Relaxed structures: Sr4Sb2O

In Sr4Sb2O, every O atom was replaced by S or Se. Each began in the structure of Sr4Sb2O, and the atoms and the lattice relaxed within its symmetry.

Sr4Sb2O (I4mm), relaxed in r2SCAN (VASP):
{"group": "I4mm", "cell": {"a": 4.985, "c": 17.37}, "sites": [["O", "2a", 0, 0, 0.8427], ["Sb", "2a", 0, 0, 0.1971], ["Sb", "2a", 0, 0, 0.4726], ["Sr", "2a", 0, 0, 0.0006], ["Sr", "2a", 0, 0, 0.663], ["Sr", "4b", 0, 0.5, 0.3356]]}

Sr4Sb2O (I4mm), relaxed in vdW-DF2 (VASP):
{"group": "I4mm", "cell": {"a": 5.085, "c": 17.661}, "sites": [["O", "2a", 0, 0, 0.8424], ["Sb", "2a", 0, 0, 0.1967], ["Sb", "2a", 0, 0, 0.4732], ["Sr", "2a", 0, 0, 0.001], ["Sr", "2a", 0, 0, 0.6629], ["Sr", "4b", 0, 0.5, 0.3355]]}

Sr4Sb2O (I4mm), relaxed in AM05 (Quantum ESPRESSO):
{"group": "I4mm", "cell": {"a": 4.935, "c": 17.287}, "sites": [["O", "2a", 0, 0, 0.8466], ["Sb", "2a", 0, 0, 0.197], ["Sb", "2a", 0, 0, 0.4721], ["Sr", "2a", 0, 0, 0.6607], ["Sr", "2a", 0, 0, 0.9995], ["Sr", "4b", 0, 0.5, 0.3358]]}

Sr4Sb2O (I4mm), relaxed in SCAN (VASP):
{"group": "I4mm", "cell": {"a": 4.979, "c": 17.319}, "sites": [["O", "2a", 0, 0, 0.8419], ["Sb", "2a", 0, 0, 0.1971], ["Sb", "2a", 0, 0, 0.4727], ["Sr", "2a", 0, 0, 0.0008], ["Sr", "2a", 0, 0, 0.6637], ["Sr", "4b", 0, 0.5, 0.3356]]}

Sr4Sb2O (I4mm), relaxed in HSEsol (VASP):
{"group": "I4mm", "cell": {"a": 4.928, "c": 17.167}, "sites": [["O", "2a", 0, 0, 0.8423], ["Sb", "2a", 0, 0, 0.1971], ["Sb", "2a", 0, 0, 0.4726], ["Sr", "2a", 0, 0, 0.0005], ["Sr", "2a", 0, 0, 0.6635], ["Sr", "4b", 0, 0.5, 0.3356]]}

Sr4Sb2S (I4/mmm), unstable to distortion according to a learned potential, relaxed in vdW-DF2 (VASP):
{"group": "I4/mmm", "cell": {"a": 5.58, "c": 17.606}, "sites": [["S", "2b", 0, 0, 0.5], ["Sb", "4e", 0, 0, 0.1339], ["Sr", "4c", 0, 0.5, 0], ["Sr", "4e", 0, 0, 0.3222]]}

Sr4Sb2S (I4/mmm), unstable to distortion according to a learned potential, relaxed in AM05 (Quantum ESPRESSO):
{"group": "I4/mmm", "cell": {"a": 5.426, "c": 17.126}, "sites": [["S", "2b", 0, 0, 0.5], ["Sb", "4e", 0, 0, 0.1329], ["Sr", "4c", 0, 0.5, 0], ["Sr", "4e", 0, 0, 0.3228]]}

Sr4Sb2S (I4/mmm), unstable to distortion according to a learned potential, relaxed in HSEsol (VASP):
{"group": "I4/mmm", "cell": {"a": 5.418, "c": 17.101}, "sites": [["S", "2b", 0, 0, 0.5], ["Sb", "4e", 0, 0, 0.1328], ["Sr", "4c", 0, 0.5, 0], ["Sr", "4e", 0, 0, 0.3228]]}

Sr4Sb2Se (I4/mmm), unstable to distortion according to a learned potential, relaxed in PBEsol (VASP):
{"group": "I4/mmm", "cell": {"a": 5.565, "c": 17.124}, "sites": [["Sb", "4e", 0, 0, 0.1306], ["Se", "2b", 0, 0, 0.5], ["Sr", "4c", 0, 0.5, 0], ["Sr", "4e", 0, 0, 0.3191]]}

Sr4Sb2Se (I4/mmm), unstable to distortion according to a learned potential, relaxed in vdW-DF2 (VASP):
{"group": "I4/mmm", "cell": {"a": 5.745, "c": 17.664}, "sites": [["Sb", "4e", 0, 0, 0.132], ["Se", "2b", 0, 0, 0.5], ["Sr", "4c", 0, 0.5, 0], ["Sr", "4e", 0, 0, 0.3182]]}

Sr4Sb2Se (I4/mmm), unstable to distortion according to a learned potential, relaxed in AM05 (Quantum ESPRESSO):
{"group": "I4/mmm", "cell": {"a": 5.575, "c": 17.166}, "sites": [["Sb", "4e", 0, 0, 0.1309], ["Se", "2b", 0, 0, 0.5], ["Sr", "4c", 0, 0.5, 0], ["Sr", "4e", 0, 0, 0.319]]}

Sr4Sb2Se (I4/mmm), unstable to distortion according to a learned potential, relaxed in SCAN (VASP):
{"group": "I4/mmm", "cell": {"a": 5.615, "c": 17.325}, "sites": [["Sb", "4e", 0, 0, 0.1315], ["Se", "2b", 0, 0, 0.5], ["Sr", "4c", 0, 0.5, 0], ["Sr", "4e", 0, 0, 0.3191]]}

Sr4Sb2Se (I4/mmm), unstable to distortion according to a learned potential, relaxed in HSEsol (VASP):
{"group": "I4/mmm", "cell": {"a": 5.563, "c": 17.144}, "sites": [["Sb", "4e", 0, 0, 0.131], ["Se", "2b", 0, 0, 0.5], ["Sr", "4c", 0, 0.5, 0], ["Sr", "4e", 0, 0, 0.3192]]}

Sr4Sb2Se (I4/mmm), unstable to distortion according to a learned potential, relaxed in HSE06 (VASP):
{"group": "I4/mmm", "cell": {"a": 5.617, "c": 17.316}, "sites": [["Sb", "4e", 0, 0, 0.1314], ["Se", "2b", 0, 0, 0.5], ["Sr", "4c", 0, 0.5, 0], ["Sr", "4e", 0, 0, 0.319]]}

Sr4Sb2Se (I4/mmm), unstable to distortion according to a learned potential, relaxed in LDA (SIESTA):
{"group": "I4/mmm", "cell": {"a": 5.483, "c": 16.915}, "sites": [["Sb", "4e", 0, 0, 0.1303], ["Se", "2b", 0, 0, 0.5], ["Sr", "4c", 0, 0.5, 0], ["Sr", "4e", 0, 0, 0.319]]}
